Relaxed structures: Fd-3m Ag2MoO4(110) on F-43m BAs(110)

1 cell of Ag2MoO4(110) on 4 of BAs(110), with [1-10] along [1-10]; the film is strained by +3.5% and +3.5% in the plane and −4.2% along its normal. The learned potential PET-MAD placed the film on the substrate, for up to three pairs of terminations. DFT then relaxed up to 6 Å on each side of the interface, with the rest of the substrate held and the rest of the film rigid, and the same atoms of each slab alone.

The interface (24 Ag, 56 As, 56 B, 12 Mo and 48 O atoms), relaxed in r2SCAN+rVV10:
196
Lattice="6.7606 0 0 0 9.5609 0 0 0 56" pbc="T T F"
As 3.377 1.116 7.08
As 6.757 1.116 7.08
As 3.377 5.897 7.08
As 6.757 5.897 7.08
B 1.687 2.119 7.607
B 5.068 2.119 7.607
B 1.687 6.899 7.607
B 5.068 6.899 7.607
As 1.69 3.611 8.921
As 5.07 3.611 8.921
B 3.379 4.776 8.906
B 6.76 4.776 8.906
As 1.69 8.392 8.921
As 5.07 8.392 8.921
B 3.379 9.556 8.906
B 6.76 9.556 8.906
As 0.003 1.188 10.608
As 3.383 1.188 10.608
B 1.693 2.383 10.624
B 5.073 2.383 10.624
As 0.003 5.969 10.608
As 3.383 5.969 10.608
B 1.693 7.164 10.624
B 5.073 7.164 10.624
B 0 0 12.3
B 3.38 0 12.3
As 1.69 3.585 12.3
As 5.07 3.585 12.3
B 0 4.78 12.3
B 3.38 4.78 12.3
As 1.69 8.366 12.3
As 5.07 8.366 12.3
As 0 1.195 13.99
As 3.38 1.195 13.99
B 1.69 2.39 13.99
B 5.07 2.39 13.99
As 0 5.976 13.99
As 3.38 5.976 13.99
B 1.69 7.171 13.99
B 5.07 7.171 13.99
B 0 0 15.68
B 3.38 0 15.68
As 1.69 3.585 15.68
As 5.07 3.585 15.68
B 0 4.78 15.68
B 3.38 4.78 15.68
As 1.69 8.366 15.68
As 5.07 8.366 15.68
As 0 1.195 17.37
As 3.38 1.195 17.37
B 1.69 2.39 17.37
B 5.07 2.39 17.37
As 0 5.976 17.37
As 3.38 5.976 17.37
B 1.69 7.171 17.37
B 5.07 7.171 17.37
B 0 0 19.06
B 3.38 0 19.06
As 1.69 3.585 19.06
As 5.07 3.585 19.06
B 0 4.78 19.06
B 3.38 4.78 19.06
As 1.69 8.366 19.06
As 5.07 8.366 19.06
As 0 1.195 20.75
As 3.38 1.195 20.75
B 1.69 2.39 20.75
B 5.07 2.39 20.75
As 0 5.976 20.75
As 3.38 5.976 20.75
B 1.69 7.171 20.75
B 5.07 7.171 20.75
B 0 0 22.441
B 3.38 0 22.441
As 1.69 3.585 22.441
As 5.07 3.585 22.441
B 0 4.78 22.441
B 3.38 4.78 22.441
As 1.69 8.366 22.441
As 5.07 8.366 22.441
As 0 1.195 24.131
As 3.38 1.195 24.131
B 1.69 2.39 24.131
B 5.07 2.39 24.131
As 0 5.976 24.131
As 3.38 5.976 24.131
B 1.69 7.171 24.131
B 5.07 7.171 24.131
B 0.002 0.003 25.787
B 3.375 0.014 25.834
As 5.059 3.574 25.835
B 3.381 4.775 25.821
B 6.755 4.756 25.81
As 1.693 8.384 25.798
As 5.067 8.393 25.798
As 1.696 3.574 25.861
As 6.756 6.035 27.425
As 0 1.159 27.477
B 5.058 2.325 27.546
As 3.387 6.042 27.453
B 1.684 7.195 27.466
B 5.073 7.211 27.467
As 3.366 1.134 27.599
B 1.685 2.34 27.561
B 0.01 4.751 28.997
As 5.061 3.721 29.069
B 3.38 4.804 29.081
As 1.634 8.206 29.239
As 5.088 8.255 29.227
B 6.743 9.546 29.195
As 1.701 3.688 29.257
B 3.356 9.418 29.351
O 6.729 0.996 30.176
O 3.353 0.604 30.566
Ag 6.494 6.45 30.614
Ag 3.45 6.189 30.824
O 5.036 2.732 31.687
Ag 1.281 4.36 31.702
Mo 6.22 1.474 31.885
O 1.17 9.179 32.116
Mo 2.906 9.428 32.231
O 3.515 7.808 32.435
O 5.364 0.142 32.698
O 0.736 2.251 32.798
Ag 3.427 3.256 33.343
Ag 6.616 7.622 33.292
O 0.101 5.307 33.411
O 3.257 5.437 33.547
O 3.094 0.981 33.605
Mo 3.321 6.642 34.849
O 1.89 7.706 34.849
O 5.343 3.275 34.943
Mo 6.758 4.341 34.939
O 4.855 7.565 34.913
Ag 5.066 0.592 34.986
Ag 1.376 0.742 35.002
O 1.455 3.382 35.143
O 6.667 5.404 36.372
O 3.285 5.724 36.38
Ag 3.288 3.167 36.479
Ag 6.668 7.95 36.478
O 3.285 0.617 36.581
O 6.666 0.929 36.587
Mo 6.667 1.956 38.043
O 1.388 2.94 38.039
O 5.189 2.945 38.039
Ag 1.597 5.554 38.044
Ag 4.976 5.562 38.044
O 1.804 8.175 38.046
O 4.769 8.178 38.045
Mo 3.285 9.161 38.044
O 3.287 0.623 39.501
O 6.666 0.944 39.509
Ag 3.288 3.17 39.608
Ag 6.668 7.948 39.608
O 6.665 5.398 39.711
O 3.286 5.709 39.716
Ag 1.595 0.781 41.173
Ag 4.978 0.774 41.173
O 1.388 3.398 41.175
O 5.184 3.394 41.175
Mo 6.666 4.38 41.173
Mo 3.287 6.737 41.172
O 1.809 7.726 41.168
O 4.768 7.721 41.169
O 6.667 5.404 42.63
O 3.285 5.724 42.638
Ag 3.288 3.167 42.738
Ag 6.668 7.95 42.737
O 3.285 0.617 42.84
O 6.666 0.929 42.845
O 5.151 3.006 44.14
Mo 6.649 2.04 44.243
O 1.383 3.009 44.163
O 1.911 8.099 44.298
Mo 3.328 9.149 44.285
Ag 1.374 5.548 44.41
Ag 5.075 5.487 44.445
O 4.825 8.156 44.353
O 3.253 0.68 45.686
O 6.618 1.056 45.704
Ag 3.244 3.066 45.688
Ag 6.521 7.644 45.847
O 3.171 5.53 45.909
O 6.597 4.241 46.187
Mo 3.056 6.648 47.328
O 1.555 7.64 47.263
Ag 1.454 0.284 47.372
Ag 4.988 0.275 47.418
O 4.469 7.722 47.353
Mo 6.643 3.423 47.761
O 1.404 2.429 47.939
O 5.165 2.377 48.017
Ag 3.317 3.483 48.465
O 3.058 5.664 48.757
O 6.644 4.644 48.937

The strained slab of Fd-3m Ag2MoO4(110) alone (24 Ag, 12 Mo and 48 O atoms), relaxed in r2SCAN+rVV10:
84
Lattice="6.7606 0 0 0 9.5609 0 0 0 32" pbc="T T F"
O 3.737 9.438 6.677
O 0.226 0.903 6.861
Ag 0.45 8.275 7.173
O 2.283 7.096 7.432
Mo 3.618 8.26 7.891
O 5.232 7.384 7.995
O 5.527 3 8.155
Ag 1.89 5.06 8.19
Mo 0.15 1.902 8.279
Ag 5.02 5.127 8.292
O 1.669 2.868 8.447
O 3.27 9.108 9.408
O 6.677 0.815 9.699
Ag 3.473 2.95 9.786
O 0.094 5.394 9.918
O 3.399 5.857 9.919
Ag 6.661 7.834 9.931
Ag 4.862 0.748 11.21
Ag 1.798 0.769 11.154
O 5.162 3.382 11.218
Mo 6.676 4.347 11.34
O 1.322 3.28 11.416
Mo 3.271 6.838 11.381
O 1.745 7.768 11.402
O 4.73 7.844 11.51
O 6.644 5.407 12.767
O 3.262 5.727 12.775
Ag 3.264 3.17 12.875
Ag 6.645 7.953 12.874
O 3.261 0.62 12.977
O 6.642 0.932 12.982
Mo 6.643 1.959 14.438
O 1.364 2.943 14.435
O 5.165 2.948 14.434
Ag 1.574 5.557 14.439
Ag 4.952 5.565 14.439
O 1.781 8.178 14.441
O 4.745 8.181 14.441
Mo 3.262 9.164 14.439
O 3.263 0.626 15.896
O 6.642 0.947 15.905
Ag 3.264 3.173 16.003
Ag 6.644 7.951 16.004
O 6.642 5.401 16.106
O 3.262 5.712 16.112
Ag 1.572 0.784 17.569
Ag 4.954 0.777 17.568
O 1.365 3.401 17.57
O 5.161 3.397 17.571
Mo 6.642 4.383 17.568
Mo 3.263 6.74 17.567
O 1.785 7.729 17.564
O 4.744 7.723 17.564
O 6.644 5.407 19.026
O 3.262 5.727 19.034
Ag 3.264 3.17 19.133
Ag 6.645 7.953 19.132
O 3.261 0.62 19.235
O 6.642 0.932 19.241
O 5.128 3.009 20.536
Mo 6.625 2.043 20.639
O 1.359 3.012 20.558
O 1.887 8.102 20.693
O 4.801 8.159 20.748
Mo 3.304 9.152 20.68
Ag 5.052 5.489 20.84
Ag 1.35 5.551 20.806
O 3.23 0.683 22.081
O 6.595 1.059 22.099
Ag 3.22 3.069 22.083
Ag 6.498 7.646 22.242
O 3.147 5.533 22.304
O 6.574 4.244 22.583
Mo 3.032 6.651 23.724
O 1.532 7.643 23.658
O 4.445 7.725 23.749
Ag 1.431 0.287 23.768
Ag 4.965 0.278 23.813
Mo 6.62 3.426 24.157
O 1.38 2.432 24.335
O 5.142 2.38 24.412
Ag 3.294 3.486 24.86
O 3.035 5.667 25.152
O 6.62 4.647 25.333
